Relaxed structures: Fm-3m MgS(100) on Fm-3m Xe(111)

6 cells of MgS(100) on 5 of Xe(111), with [01-1] along [1-21]; the film is strained by +2.3% and −1.5% in the plane and +0.0% along its normal. The learned potential PET-MAD placed the film on the substrate, for up to three pairs of terminations. DFT then relaxed up to 6 Å on each side of the interface, with the rest of the substrate held and the rest of the film rigid, and the same atoms of each slab alone.

The interface (42 Mg, 42 S and 30 Xe atoms), relaxed in r2SCAN+rVV10:
114
Lattice="0 7.4966 0 -10.8204 -3.7483 0 0 0 50.4" pbc="T T F"
Xe -8.665 -2.508 6.607
Xe -6.501 1.241 6.607
Xe -2.173 1.24 6.607
Xe -4.337 4.989 6.607
Xe -0.009 4.989 6.607
Xe -6.504 -1.25 10.22
Xe -8.668 2.498 10.22
Xe -4.34 2.498 10.22
Xe -0.012 2.498 10.22
Xe -2.176 6.246 10.22
Xe -8.656 0 13.83
Xe -4.328 0 13.83
Xe 0 0 13.83
Xe -6.492 3.748 13.83
Xe -2.164 3.748 13.83
Xe -8.656 -2.499 17.364
Xe -6.492 1.249 17.364
Xe -2.164 1.249 17.364
Xe -4.328 4.998 17.364
Xe 0 4.998 17.364
Xe -10.789 -1.245 20.935
Xe -6.457 -1.214 20.937
Xe -4.318 2.526 20.948
Xe -2.142 6.285 20.943
Xe -8.647 2.531 20.958
Xe -2.123 3.806 24.431
Xe -8.578 0.069 24.485
Xe -6.501 3.831 24.529
Xe -10.807 -3.685 24.635
Xe -4.251 0.062 24.621
S -9.238 -1.787 28.113
S -5.634 -1.786 28.116
S -9.239 1.963 28.113
S -5.633 1.962 28.117
S -2.026 1.963 28.111
S -2.026 5.71 28.11
Mg -7.437 0.088 28.297
Mg -3.829 0.088 28.287
Mg -0.223 0.088 28.285
Mg -7.436 3.837 28.294
Mg -3.83 3.837 28.3
Mg -0.222 3.836 28.3
Mg -9.238 -1.787 30.733
Mg -5.632 -1.785 30.734
Mg -9.238 1.964 30.733
Mg -5.631 1.962 30.734
Mg -2.025 1.961 30.732
Mg -2.025 5.713 30.732
S -7.435 0.089 30.799
S -3.828 0.088 30.796
S -0.221 0.088 30.794
S -7.435 3.837 30.798
S -3.828 3.837 30.8
S -0.222 3.837 30.799
S -9.237 -1.785 33.37
S -5.63 -1.785 33.37
Mg -7.433 0.089 33.37
Mg -3.827 0.089 33.37
Mg -0.22 0.089 33.37
S -9.237 1.963 33.37
S -5.63 1.963 33.37
S -2.023 1.963 33.37
Mg -7.433 3.837 33.37
Mg -3.827 3.837 33.37
Mg -0.22 3.837 33.37
S -2.023 5.712 33.37
Mg -9.237 -1.785 35.959
Mg -5.63 -1.785 35.959
S -7.433 0.089 35.959
S -3.827 0.089 35.959
S -0.22 0.089 35.959
Mg -9.237 1.963 35.959
Mg -5.63 1.963 35.959
Mg -2.023 1.963 35.959
S -7.433 3.837 35.959
S -3.827 3.837 35.959
S -0.22 3.837 35.959
Mg -2.023 5.712 35.959
S -9.237 -1.785 38.548
S -5.63 -1.785 38.548
Mg -7.433 0.089 38.548
Mg -3.827 0.089 38.548
Mg -0.22 0.089 38.548
S -9.237 1.963 38.548
S -5.63 1.963 38.548
S -2.023 1.963 38.548
Mg -7.433 3.837 38.548
Mg -3.827 3.837 38.548
Mg -0.22 3.837 38.548
S -2.023 5.712 38.548
S -7.434 0.086 41.106
S -3.828 0.086 41.106
S -0.221 0.086 41.106
S -7.434 3.834 41.106
S -3.828 3.834 41.106
S -0.221 3.834 41.106
Mg -9.237 -1.786 41.184
Mg -5.63 -1.786 41.184
Mg -9.237 1.963 41.184
Mg -5.63 1.963 41.184
Mg -2.023 1.963 41.184
Mg -2.023 5.711 41.184
Mg -7.437 0.089 43.608
Mg -3.83 0.089 43.608
Mg -0.223 0.089 43.608
Mg -7.437 3.837 43.608
Mg -3.83 3.837 43.608
Mg -0.223 3.837 43.608
S -9.239 -1.789 43.79
S -5.632 -1.789 43.79
S -9.239 1.959 43.79
S -5.632 1.959 43.79
S -2.025 1.959 43.79
S -2.025 5.708 43.79

The strained slab of Fm-3m MgS(100) alone (42 Mg and 42 S atoms), relaxed in r2SCAN+rVV10:
84
Lattice="0 7.4966 0 -10.8204 -3.7483 0 0 0 28.8" pbc="T T F"
S -9.235 -1.781 6.555
S -5.628 -1.781 6.555
S -9.235 1.967 6.555
S -5.628 1.967 6.555
S -2.021 1.967 6.555
S -2.021 5.715 6.555
Mg -7.431 0.093 6.741
Mg -3.825 0.093 6.741
Mg -0.218 0.093 6.741
Mg -7.431 3.841 6.741
Mg -3.825 3.841 6.741
Mg -0.218 3.842 6.741
Mg -9.234 -1.781 9.176
Mg -5.627 -1.781 9.176
S -7.431 0.093 9.24
S -3.824 0.093 9.24
S -0.217 0.093 9.24
Mg -9.234 1.967 9.176
Mg -5.627 1.967 9.176
Mg -2.021 1.967 9.176
S -7.431 3.842 9.24
S -3.824 3.841 9.24
S -0.217 3.841 9.24
Mg -2.021 5.716 9.176
S -9.234 -1.78 11.811
S -5.627 -1.78 11.811
Mg -7.43 0.094 11.811
Mg -3.823 0.094 11.811
Mg -0.217 0.094 11.811
S -9.234 1.968 11.811
S -5.627 1.968 11.811
S -2.02 1.968 11.811
Mg -7.43 3.843 11.811
Mg -3.823 3.842 11.811
Mg -0.217 3.843 11.811
S -2.02 5.717 11.811
Mg -9.234 -1.78 14.4
Mg -5.627 -1.78 14.4
S -7.43 0.094 14.4
S -3.823 0.094 14.4
S -0.217 0.094 14.4
Mg -9.234 1.968 14.4
Mg -5.627 1.968 14.4
Mg -2.02 1.968 14.4
S -7.43 3.843 14.4
S -3.823 3.842 14.4
S -0.217 3.843 14.4
Mg -2.02 5.717 14.4
S -9.234 -1.78 16.989
S -5.627 -1.78 16.989
Mg -7.43 0.094 16.989
Mg -3.823 0.094 16.989
Mg -0.217 0.094 16.989
S -9.234 1.968 16.989
S -5.627 1.968 16.989
S -2.02 1.968 16.989
Mg -7.43 3.843 16.989
Mg -3.823 3.842 16.989
Mg -0.217 3.843 16.989
S -2.02 5.717 16.989
S -7.431 0.091 19.547
S -3.824 0.091 19.547
S -0.217 0.091 19.547
S -7.431 3.839 19.547
S -3.824 3.839 19.547
S -0.217 3.839 19.547
Mg -9.234 -1.781 19.625
Mg -5.627 -1.781 19.625
Mg -9.234 1.968 19.625
Mg -5.627 1.968 19.625
Mg -2.02 1.968 19.625
Mg -2.02 5.716 19.625
Mg -7.433 0.094 22.049
Mg -3.827 0.094 22.049
Mg -0.22 0.094 22.049
Mg -7.433 3.842 22.049
Mg -3.827 3.842 22.049
Mg -0.22 3.842 22.049
S -9.235 -1.784 22.231
S -5.628 -1.784 22.231
S -9.235 1.964 22.231
S -5.628 1.964 22.231
S -2.022 1.964 22.231
S -2.022 5.713 22.231
